Relaxed surfaces of PbSrS2 (R-3m)

Miller indices refer to the conventional cell with roughly a = 4.2 Å, c = 20.7 Å. A slab's termination, or an adsorbate's site, needn't be the most stable one. Unless it was free, the lattice is the bulk crystal's, which may come from another functional.

A (10-14) slab (5 Pb, 10 S and 5 Sr atoms), relaxed in r2SCAN+rVV10:
20
Lattice="4.2315 0 0 0 8.4817 0 0 0 27.401" pbc="T T F"
S 0 0.015 7.744
Pb 2.116 2.103 7.83
S 0 4.323 7.797
Sr 2.116 6.392 7.754
S 2.116 2.104 10.61
Pb 0 4.311 10.615
Sr 0 0.002 10.683
S 2.116 6.379 10.685
S 0 0.035 13.637
Sr 2.116 2.13 13.7
Pb 2.116 6.371 13.7
S 0 4.225 13.764
Sr 0 4.257 16.718
S 2.116 6.362 16.716
S 2.116 2.155 16.791
Pb 0 8.43 16.786
Pb 2.116 2.156 19.571
Sr 2.116 6.349 19.647
S 0 8.418 19.604
S 0 4.245 19.657

A (0001) slab (4 Pb, 8 S and 4 Sr atoms), relaxed in r2SCAN+rVV10:
16
Lattice="4.2315 0 0 0 7.3291 0 0 0 29.2659" pbc="T T F"
Pb 0 0.244 8.079
S 2.116 6.297 9.376
S 0 2.325 9.575
Sr 0 4.862 11.049
Sr 2.116 1.247 11.281
S 2.116 3.769 12.835
S 0 7.223 12.913
Pb 2.116 6.062 14.572
Pb 0 2.489 14.693
S 2.116 1.327 16.353
S 0 4.782 16.431
Sr 0 7.304 17.985
Sr 2.116 3.689 18.217
S 2.116 6.226 19.691
S 0 2.254 19.89
Pb 2.116 0.977 21.187

A (10-17) slab (14 Pb, 28 S and 14 Sr atoms), relaxed in r2SCAN+rVV10:
56
Lattice="8.4629 0 0 -2.1157 11.0081 0 0 0 31.5556" pbc="T T F"
Pb 6.336 10.582 7.916
S -0.146 8.878 8.338
S 4.383 8.855 8.347
Sr 2.115 7.038 8.852
Sr 6.364 6.836 8.964
S 4.17 4.929 9.511
S 0.095 4.97 9.527
Pb 6.207 2.848 10.141
Pb 2.165 2.975 10.109
S -0.025 0.731 10.507
S 4.261 0.892 10.681
Sr 0.041 9.817 11.109
Sr 4.199 9.791 11.129
S 2.117 7.748 11.695
S 6.352 7.746 11.76
Pb 0.018 5.739 12.219
Pb 4.223 5.768 12.276
S 2.11 3.595 12.824
S 6.349 3.595 12.804
Sr -0.002 1.558 13.412
Sr 4.231 1.583 13.492
S -0.009 10.558 14.024
S 4.24 10.566 14.055
Pb 6.368 8.522 14.644
Pb 2.095 8.525 14.675
S 4.224 6.463 15.243
S 0.008 6.499 15.325
Sr 2.104 4.454 15.785
Sr 6.359 4.463 15.771
S -0.008 2.418 16.231
S 4.239 2.455 16.313
Pb 2.095 0.395 16.911
Pb 6.368 0.392 16.881
S 2.107 9.36 17.501
S 6.356 9.368 17.532
Sr 4.232 7.334 18.064
Sr 0.002 7.359 18.144
S 6.353 5.322 18.732
S 2.114 5.322 18.751
Pb 4.24 3.149 19.28
Pb -0.018 3.178 19.336
S 2.111 1.171 19.795
S 6.346 1.169 19.86
Sr 2.148 10.134 20.427
Sr 6.306 10.108 20.446
S 4.202 8.025 20.874
S 0.025 8.186 21.048
Pb 6.298 5.942 21.447
Pb 2.256 6.07 21.414
S -0.095 3.947 22.029
S 4.292 3.988 22.044
Sr 2.099 2.081 22.592
Sr 6.348 1.879 22.703
S 0.146 0.039 23.217
S 4.079 0.062 23.209
Pb 0.011 9.344 23.64

A (10-11) slab (8 Pb, 16 S and 8 Sr atoms), relaxed in r2SCAN+rVV10:
32
Lattice="7.3508 0 0 2.4358 8.1048 0 0 0 29.8358" pbc="T T F"
Pb 2.819 8.031 7.961
S 2.493 1.328 8.709
S 3.741 5.652 8.667
Sr 4.807 3.024 9.455
Sr 6.133 6.955 9.639
S 6.155 0.423 10.222
S 7.289 4.379 10.425
Pb 1.243 1.926 11.26
Pb 2.432 5.801 11.267
S 3.694 3.313 12.119
S 4.917 7.351 12.256
Sr 4.929 0.742 13.091
Sr 6.13 4.77 13.131
S 8.546 6.283 14.013
S 7.309 2.206 14.076
Pb 3.683 7.732 14.862
Pb 2.407 3.693 14.974
S 3.695 1.114 15.76
S 4.894 5.142 15.823
Sr 6.076 2.578 16.745
Sr 7.31 6.655 16.705
S 8.524 4.074 17.58
S 7.311 0.007 17.717
Pb 2.411 1.394 18.576
Pb 3.658 5.624 18.568
S 6.151 7.046 19.41
S 4.85 2.897 19.613
Sr 7.307 4.47 20.197
Sr 6.197 0.297 20.381
S 1.161 1.992 21.127
S 2.348 5.773 21.169
Pb 3.271 3.394 21.874
